Relaxed structures from a DFT study of In on Ge's site in Ge (Fd-3m)

They can include metastable forms and reference structures, such as a clean host or a free molecule. Learned potentials proposed many of the starting structures, and made any amorphous part.

A periodic cell (Ge255In, charge -1), relaxed in HSE06:
256
Lattice="-11.372 11.372 11.372 11.372 -11.372 11.372 11.372 11.372 -11.372" pbc="T T T"
Ge 9.89 12.734 -9.891
Ge 8.525 8.528 -8.525
Ge 11.348 11.35 -8.507
Ge 8.506 14.191 -8.506
Ge 7.106 7.105 -7.106
Ge 12.793 7.11 -7.108
Ge 9.954 9.928 -7.084
Ge 7.084 12.797 -7.084
Ge 8.528 5.684 -5.683
Ge 14.212 5.687 -5.689
Ge 5.683 8.527 -5.683
Ge 11.37 8.512 -5.669
Ge 8.525 11.369 -5.685
Ge 5.669 14.212 -5.668
Ge 7.105 4.265 -4.264
Ge 12.794 4.264 -4.264
Ge 4.262 7.105 -4.262
Ge 9.951 7.096 -4.253
Ge 7.106 9.949 -4.262
Ge 4.252 12.794 -4.252
Ge 8.526 2.842 -2.842
Ge 14.217 2.844 -2.842
Ge 5.679 5.681 -2.837
Ge 11.372 5.678 -2.835
Ge 2.838 8.522 -2.837
Ge 8.528 8.526 -2.841
Ge 5.683 11.371 -2.841
Ge 2.835 14.215 -2.835
Ge 7.103 1.421 -1.421
Ge 12.795 1.425 -1.418
Ge 18.491 1.424 -1.418
Ge 4.252 4.261 -1.418
Ge 9.948 4.261 -1.418
Ge 15.64 4.265 -1.421
Ge 1.418 7.095 -1.418
Ge 7.105 7.107 -1.421
Ge 12.794 7.107 -1.421
Ge 4.264 9.948 -1.421
Ge 9.951 9.951 -1.422
Ge 1.418 12.791 -1.417
Ge 7.107 12.794 -1.422
Ge 4.264 15.637 -1.421
Ge 1.421 18.483 -1.422
Ge 8.526 0 0
Ge 14.217 0.001 0.002
Ge 19.878 -0.022 0.024
In 0 2.843 -0.001
Ge 5.68 2.843 0
Ge 11.372 2.843 0
Ge 17.063 2.843 0.001
Ge 2.865 5.708 0.024
Ge 8.526 5.686 0.001
Ge 14.217 5.686 -0.001
Ge -0.001 8.524 0.001
Ge 5.703 8.546 0.002
Ge 11.371 8.529 0
Ge 2.842 11.369 0.002
Ge 8.536 11.379 0
Ge 0 14.215 0.001
Ge 5.686 14.215 0
Ge 2.842 17.06 -0.001
Ge 0 19.906 0
Ge 1.418 -1.409 1.419
Ge 7.105 -1.421 1.422
Ge 12.794 -1.421 1.422
Ge 4.252 1.424 1.419
Ge 9.948 1.425 1.419
Ge 15.64 1.421 1.422
Ge 7.103 4.264 1.422
Ge 12.795 4.261 1.418
Ge -1.419 7.095 1.419
Ge 4.287 7.131 1.419
Ge 9.949 7.107 1.421
Ge 1.421 9.946 1.423
Ge 7.119 9.962 1.421
Ge -1.419 12.791 1.419
Ge 4.264 12.792 1.421
Ge 1.418 15.638 1.419
Ge -1.422 18.484 1.422
Ge 1.481 4.324 1.482
Ge 2.837 -2.836 2.838
Ge 8.528 -2.841 2.842
Ge 14.213 -2.846 2.845
Ge 5.679 0.005 2.838
Ge 11.372 0.007 2.836
Ge 17.057 -0.004 2.847
Ge 8.526 2.844 2.843
Ge 14.217 2.842 2.843
Ge 5.686 5.689 2.847
Ge 11.371 5.678 2.836
Ge -2.838 8.523 2.838
Ge 2.846 8.53 2.847
Ge 8.53 8.531 2.844
Ge 0.001 11.369 2.843
Ge 5.688 11.374 2.844
Ge -2.836 14.215 2.836
Ge 2.835 14.214 2.836
Ge -0.001 17.061 2.843
Ge 2.865 2.867 2.865
Ge 0.023 5.709 2.866
Ge 7.106 -4.264 4.263
Ge 12.793 -4.266 4.267
Ge 4.262 -1.419 4.262
Ge 9.951 -1.411 4.254
Ge 15.634 -1.423 4.266
Ge 1.418 1.425 4.253
Ge 7.105 1.421 4.264
Ge 12.794 1.422 4.265
Ge -1.419 4.262 4.253
Ge 4.287 4.261 4.289
Ge 9.949 4.263 4.264
Ge 15.638 4.264 4.265
Ge -4.263 7.105 4.263
Ge 1.418 7.131 4.289
Ge 7.109 7.108 4.266
Ge 12.793 7.096 4.253
Ge -1.422 9.949 4.265
Ge 4.265 9.953 4.266
Ge 9.95 9.951 4.267
Ge -4.254 12.794 4.253
Ge 1.42 12.793 4.265
Ge 7.108 12.793 4.267
Ge -1.421 15.638 4.264
Ge 4.253 15.636 4.253
Ge 8.525 -5.683 5.686
Ge 14.209 -5.692 5.693
Ge 5.683 -2.841 5.684
Ge 11.37 -2.827 5.67
Ge 2.838 0.005 5.68
Ge 8.528 0.002 5.684
Ge 14.213 -0.002 5.689
Ge 0 2.843 5.681
Ge 5.703 2.845 5.703
Ge 11.372 2.843 5.686
Ge -2.838 5.681 5.68
Ge 2.846 5.69 5.687
Ge 8.531 5.686 5.689
Ge 14.216 5.684 5.684
Ge -5.684 8.527 5.684
Ge 0.002 8.546 5.704
Ge 5.688 8.531 5.689
Ge 11.373 8.511 5.669
Ge -2.842 11.371 5.684
Ge 2.844 11.374 5.689
Ge 8.534 11.377 5.693
Ge -5.669 14.213 5.669
Ge -0.001 14.215 5.686
Ge 5.669 14.217 5.669
Ge 12.79 -7.111 7.12
Ge 4.261 -4.263 7.106
Ge 9.953 -4.241 7.085
Ge 1.421 -1.421 7.106
Ge 7.106 -1.419 7.107
Ge 12.793 -1.424 7.109
Ge -1.422 1.421 7.104
Ge 4.264 1.422 7.106
Ge 9.951 1.42 7.108
Ge -4.264 4.264 7.106
Ge 1.421 4.265 7.104
Ge 7.119 4.264 7.119
Ge 12.793 4.265 7.108
Ge -7.106 7.105 7.107
Ge -1.422 7.107 7.106
Ge 4.265 7.109 7.111
Ge 9.95 7.109 7.108
Ge -4.262 9.949 7.107
Ge 12.79 9.926 7.084
Ge 1.421 9.962 7.12
Ge 7.109 9.952 7.11
Ge -7.084 12.797 7.084
Ge -1.423 12.794 7.108
Ge 4.266 12.794 7.109
Ge 7.083 15.633 7.084
Ge 8.506 -8.506 8.507
Ge 5.684 -5.682 8.526
Ge 11.348 -5.664 8.507
Ge 2.84 -2.84 8.528
Ge 8.525 -2.842 8.526
Ge -0.001 0 8.527
Ge 5.683 0.002 8.528
Ge 11.371 -0.003 8.53
Ge -2.843 2.842 8.527
Ge 2.842 2.844 8.527
Ge 8.536 2.842 8.537
Ge -5.683 5.684 8.528
Ge 0.001 5.686 8.527
Ge 5.689 5.687 8.531
Ge 11.372 5.688 8.529
Ge -8.526 8.528 8.525
Ge -2.841 8.526 8.529
Ge 2.844 8.532 8.532
Ge 8.534 8.535 8.535
Ge -5.685 11.368 8.526
Ge -0.001 11.38 8.537
Ge 5.692 11.377 8.534
Ge -8.507 14.191 8.507
Ge 9.89 -7.048 9.891
Ge 1.418 1.425 9.949
Ge -1.418 4.261 9.949
Ge -9.891 12.733 9.89
Ge 7.083 -4.241 9.954
Ge 4.252 -1.41 9.951
Ge 9.95 -1.425 9.951
Ge 7.107 1.421 9.952
Ge 4.264 4.264 9.95
Ge 9.953 4.266 9.954
Ge -4.253 7.096 9.951
Ge 1.421 7.107 9.95
Ge 7.108 7.109 9.951
Ge -7.084 9.926 9.954
Ge -1.423 9.951 9.952
Ge 4.266 9.951 9.951
Ge 9.953 9.963 9.953
Ge 8.506 -5.663 11.349
Ge -8.507 11.349 11.348
Ge 5.669 -2.826 11.37
Ge 2.835 0.007 11.373
Ge 8.529 -0.003 11.371
Ge 0 2.843 11.372
Ge 5.686 2.843 11.372
Ge -2.836 5.678 11.373
Ge 2.835 5.678 11.372
Ge 8.529 5.689 11.373
Ge -5.669 8.512 11.371
Ge 0 8.529 11.373
Ge 5.669 8.512 11.375
Ge 7.119 -7.11 12.791
Ge 4.266 -4.265 12.793
Ge 1.42 -1.421 12.795
Ge 7.108 -1.424 12.794
Ge -1.419 1.425 12.796
Ge 4.264 1.422 12.795
Ge -4.265 4.264 12.795
Ge 1.418 4.261 12.796
Ge 7.108 4.265 12.793
Ge -7.108 7.109 12.794
Ge -1.421 7.107 12.795
Ge 4.253 7.096 12.794
Ge 7.083 9.927 12.79
Ge 5.692 -5.691 14.21
Ge 2.844 -2.846 14.213
Ge 0 0 14.218
Ge 5.688 -0.001 14.213
Ge -2.843 2.844 14.218
Ge 2.842 2.842 14.218
Ge -5.689 5.687 14.213
Ge -0.002 5.685 14.218
Ge 5.683 5.684 14.216
Ge 4.265 -1.423 15.634
Ge 1.421 1.421 15.641
Ge -1.422 4.264 15.641
Ge 4.264 4.265 15.639
Ge 2.846 -0.004 17.057
Ge 0 2.842 17.064
Ge -1.419 1.424 18.492
Ge 0.024 -0.023 19.878

A periodic cell (Ge255In, charge -1), relaxed in r2SCAN:
256
Lattice="-11.352 11.352 11.352 11.352 -11.352 11.352 11.352 11.352 -11.352" pbc="T T T"
Ge 9.872 12.711 -9.872
Ge 8.509 8.513 -8.51
Ge 11.327 11.33 -8.491
Ge 8.491 14.166 -8.491
Ge 7.093 7.092 -7.093
Ge 12.77 7.097 -7.095
Ge 9.936 9.909 -7.071
Ge 7.07 12.774 -7.071
Ge 8.512 5.674 -5.673
Ge 14.187 5.677 -5.679
Ge 5.673 8.511 -5.673
Ge 11.349 8.497 -5.658
Ge 8.509 11.348 -5.675
Ge 5.658 14.188 -5.658
Ge 7.092 4.257 -4.256
Ge 12.771 4.256 -4.256
Ge 4.254 7.092 -4.254
Ge 7.093 9.932 -4.254
Ge 9.932 7.083 -4.245
Ge 4.245 12.771 -4.245
Ge 8.511 2.837 -2.837
Ge 14.192 2.839 -2.837
Ge 5.669 5.671 -2.832
Ge 11.351 5.668 -2.83
Ge 2.832 8.507 -2.832
Ge 8.512 8.511 -2.835
Ge 5.672 11.351 -2.835
Ge 2.83 14.19 -2.83
Ge 7.09 1.419 -1.419
Ge 12.772 1.423 -1.415
Ge 18.459 1.422 -1.416
Ge 4.244 4.254 -1.416
Ge 9.93 4.254 -1.415
Ge 15.612 4.257 -1.419
Ge 1.415 7.083 -1.416
Ge 7.092 7.094 -1.418
Ge 12.771 7.095 -1.418
Ge 4.256 9.931 -1.418
Ge 9.933 9.933 -1.419
Ge 1.415 12.769 -1.415
Ge 7.095 12.772 -1.42
Ge 4.256 15.61 -1.418
Ge 1.419 18.451 -1.419
Ge 8.511 0 -0.001
Ge 14.192 0 0.001
Ge 19.843 -0.022 0.025
In -0.001 2.838 0
Ge 5.67 2.838 0
Ge 11.351 2.838 0
Ge 17.033 2.838 0
Ge 2.86 5.698 0.025
Ge 8.511 5.676 0.001
Ge 14.192 5.676 -0.001
Ge -0.001 8.509 0
Ge 5.693 8.531 0.003
Ge 11.351 8.514 0
Ge 2.837 11.349 0.001
Ge 8.521 11.36 0
Ge -0.001 14.19 0
Ge 5.675 14.19 0
Ge 2.837 17.031 -0.001
Ge -0.001 19.871 0
Ge 1.415 -1.406 1.416
Ge 7.092 -1.418 1.419
Ge 12.771 -1.419 1.419
Ge 4.244 1.422 1.416
Ge 9.93 1.423 1.416
Ge 15.612 1.419 1.42
Ge 7.09 4.258 1.42
Ge 12.772 4.254 1.416
Ge -1.417 7.083 1.416
Ge 4.28 7.119 1.416
Ge 9.932 7.095 1.419
Ge 1.419 9.929 1.42
Ge 7.106 9.945 1.419
Ge -1.416 12.769 1.416
Ge 4.256 12.77 1.419
Ge 1.415 15.611 1.416
Ge -1.42 18.451 1.42
Ge 1.479 4.317 1.48
Ge 2.832 -2.831 2.833
Ge 8.512 -2.835 2.836
Ge 14.187 -2.841 2.839
Ge 5.669 0.005 2.833
Ge 11.351 0.008 2.831
Ge 17.026 -0.004 2.842
Ge 8.511 2.839 2.838
Ge 14.192 2.837 2.838
Ge 5.676 5.68 2.842
Ge 11.351 5.668 2.831
Ge -2.833 8.507 2.833
Ge 2.841 8.515 2.842
Ge 8.516 8.517 2.839
Ge 14.19 8.511 2.836
Ge 0 11.349 2.838
Ge 5.678 11.354 2.839
Ge -2.831 14.19 2.831
Ge 2.83 14.19 2.831
Ge -0.002 17.031 2.838
Ge 5.672 17.029 2.836
Ge 2.86 2.862 2.861
Ge 0.024 5.698 2.861
Ge 9.932 -1.407 4.245
Ge 1.415 1.422 4.245
Ge -1.417 4.254 4.245
Ge 12.77 7.083 4.245
Ge -4.246 12.771 4.245
Ge 4.245 15.609 4.245
Ge 7.093 -4.256 4.255
Ge 12.77 -4.258 4.259
Ge 4.254 -1.416 4.255
Ge 15.606 -1.42 4.259
Ge 7.092 1.419 4.257
Ge 12.771 1.42 4.257
Ge 4.28 4.254 4.281
Ge 9.932 4.256 4.257
Ge 15.61 4.257 4.257
Ge -4.255 7.092 4.255
Ge 1.415 7.119 4.281
Ge 7.097 7.096 4.259
Ge -1.419 9.931 4.257
Ge 4.258 9.936 4.259
Ge 9.933 9.934 4.259
Ge 1.418 12.77 4.257
Ge 7.095 12.771 4.259
Ge -1.419 15.61 4.257
Ge 8.509 -5.672 5.675
Ge 14.184 -5.681 5.683
Ge 5.673 -2.835 5.674
Ge 11.349 -2.821 5.659
Ge 2.832 0.005 5.67
Ge 8.512 0.002 5.673
Ge 14.187 -0.001 5.679
Ge -0.001 2.838 5.671
Ge 5.693 2.84 5.694
Ge 11.351 2.838 5.676
Ge -2.833 5.671 5.67
Ge 2.841 5.68 5.677
Ge 8.516 5.677 5.679
Ge 14.19 5.674 5.673
Ge -5.674 8.511 5.674
Ge 0.002 8.531 5.694
Ge 5.678 8.517 5.679
Ge 11.354 8.497 5.659
Ge -2.836 11.351 5.673
Ge 2.838 11.354 5.679
Ge 8.519 11.358 5.683
Ge -5.659 14.188 5.659
Ge -0.001 14.19 5.676
Ge 5.658 14.192 5.659
Ge 12.767 -7.098 7.108
Ge 4.254 -4.256 7.094
Ge 9.936 -4.233 7.071
Ge 1.418 -1.418 7.093
Ge 7.093 -1.416 7.094
Ge 12.77 -1.421 7.096
Ge -1.42 1.419 7.091
Ge 4.256 1.419 7.093
Ge 9.933 1.418 7.096
Ge -4.257 4.257 7.093
Ge 1.419 4.257 7.091
Ge 7.106 4.257 7.107
Ge 12.77 4.258 7.096
Ge -7.094 7.092 7.094
Ge -1.419 7.094 7.093
Ge 4.258 7.096 7.098
Ge 9.933 7.097 7.096
Ge -4.255 9.932 7.094
Ge 1.418 9.945 7.107
Ge 7.097 9.936 7.098
Ge 12.767 9.909 7.071
Ge -7.072 12.774 7.071
Ge -1.42 12.772 7.096
Ge 4.258 12.771 7.096
Ge 7.07 15.606 7.071
Ge 8.491 -8.49 8.492
Ge 5.674 -5.672 8.51
Ge 11.327 -5.653 8.492
Ge 2.835 -2.835 8.513
Ge 8.51 -2.837 8.51
Ge -0.002 0 8.512
Ge 5.672 0.002 8.513
Ge 11.35 -0.003 8.515
Ge -2.838 2.837 8.512
Ge 2.837 2.839 8.512
Ge 8.521 2.838 8.522
Ge -5.674 5.674 8.513
Ge 0 5.676 8.512
Ge 5.678 5.677 8.516
Ge 11.352 5.679 8.515
Ge -8.511 8.513 8.51
Ge -2.836 8.511 8.513
Ge 2.839 8.517 8.516
Ge 8.519 8.521 8.52
Ge -5.676 11.348 8.51
Ge -0.001 11.36 8.522
Ge 5.682 11.357 8.52
Ge -8.492 14.166 8.492
Ge 9.872 -7.035 9.873
Ge 7.07 -4.233 9.936
Ge 4.245 -1.407 9.933
Ge 9.932 -1.423 9.933
Ge 1.415 1.423 9.931
Ge 7.095 1.418 9.934
Ge -1.416 4.253 9.931
Ge 4.256 4.256 9.932
Ge 9.936 4.259 9.937
Ge -4.246 7.083 9.933
Ge 1.418 7.095 9.932
Ge 7.095 7.097 9.934
Ge -7.072 9.909 9.937
Ge -1.42 9.933 9.934
Ge 4.258 9.934 9.934
Ge 9.935 9.945 9.936
Ge -9.873 12.711 9.873
Ge 8.491 -5.654 11.328
Ge 5.658 -2.821 11.35
Ge -5.659 8.497 11.35
Ge -8.492 11.33 11.328
Ge 2.83 0.008 11.352
Ge 8.514 -0.003 11.351
Ge -0.001 2.838 11.352
Ge 5.675 2.838 11.352
Ge -2.831 5.668 11.352
Ge 2.83 5.668 11.352
Ge 8.514 5.679 11.353
Ge -0.001 8.514 11.352
Ge 5.658 8.497 11.355
Ge 7.107 -7.098 12.768
Ge 4.258 -4.257 12.771
Ge 1.418 -1.419 12.772
Ge 7.095 -1.421 12.771
Ge -1.416 1.423 12.773
Ge 4.256 1.42 12.772
Ge -4.257 4.256 12.772
Ge 1.415 4.253 12.773
Ge 7.095 4.258 12.771
Ge -7.096 7.097 12.771
Ge -1.419 7.095 12.772
Ge 4.245 7.083 12.771
Ge 7.07 9.909 12.768
Ge 5.682 -5.681 14.185
Ge 0 0 14.193
Ge 5.678 -0.001 14.188
Ge -2.838 2.839 14.193
Ge 2.837 2.837 14.193
Ge -0.002 5.676 14.193
Ge 5.672 5.674 14.191
Ge 4.258 -1.42 15.607
Ge 1.419 1.419 15.613
Ge -1.42 4.258 15.613
Ge 4.256 4.257 15.611
Ge 2.841 -0.004 17.027
Ge -0.001 2.838 17.033
Ge -1.416 1.422 18.46
Ge 0.024 -0.022 19.844
